Relaxed surfaces of TeRh2Sn (P21/m)

Miller indices refer to the conventional cell with roughly a = 6.0 Å, b = 3.9 Å, c = 12.8 Å, beta = 90.1°. A slab's termination, or an adsorbate's site, needn't be the most stable one. Unless it was free, the lattice is the bulk crystal's, which may come from another functional.

A (001) slab (8 Rh, 4 Sn and 4 Te atoms), relaxed in RPBE:
16
Lattice="3.9737 0 0 0 6.0724 0 0 0 26.2527" pbc="T T F"
Te 2.98 1.81 7.141
Rh 0.993 0.104 8.174
Rh 0.993 2.894 8.593
Sn 2.98 4.694 9.152
Te 0.993 1.125 10.534
Rh 2.98 2.91 11.148
Rh 2.98 6.011 11.832
Sn 0.993 4.182 12.498
Sn 2.98 1.835 13.755
Rh 0.993 0.006 14.42
Rh 0.993 3.107 15.105
Te 2.98 4.892 15.719
Sn 0.993 1.323 17.101
Rh 2.98 3.123 17.66
Rh 2.98 5.913 18.079
Te 0.993 4.207 19.112

A (001) slab with H added as an adsorbate (1 H, 16 Rh, 8 Sn and 8 Te atoms), relaxed in RPBE with the first 22 atoms held:
33
Lattice="3.9737 6.0724 0 -3.9737 6.0724 0 0 0 26.2527" pbc="T T F"
Te -0.993 1.81 5.891
Te -0.993 7.882 5.891
Rh -2.98 6.176 6.924
Rh 0.993 6.176 6.924
Rh 0.993 2.894 7.343
Rh 0.993 8.966 7.343
Sn -0.993 4.694 7.902
Sn 2.98 4.694 7.902
Te -2.98 7.197 9.284
Te 0.993 7.197 9.284
Rh -0.993 2.91 9.898
Rh -0.993 8.983 9.898
Rh -0.993 6.011 10.582
Rh 2.98 6.011 10.582
Sn 0.993 4.182 11.248
Sn 0.993 10.255 11.248
Sn -0.993 1.835 12.505
Sn -0.993 7.907 12.505
Rh -2.98 6.078 13.17
Rh 0.993 6.078 13.17
Rh 0.993 3.107 13.855
Rh 0.993 9.179 13.855
Te -0.993 4.843 14.482
Te 2.98 4.935 14.472
Sn -2.883 7.376 15.821
Sn 0.897 7.377 15.823
Rh -0.993 9.3 16.394
Rh -0.993 2.986 16.497
Rh -0.993 5.8 16.863
Rh 2.979 6.055 16.889
H -0.984 1.611 17.617
Te 1.027 4.251 17.905
Te 0.96 10.323 17.906
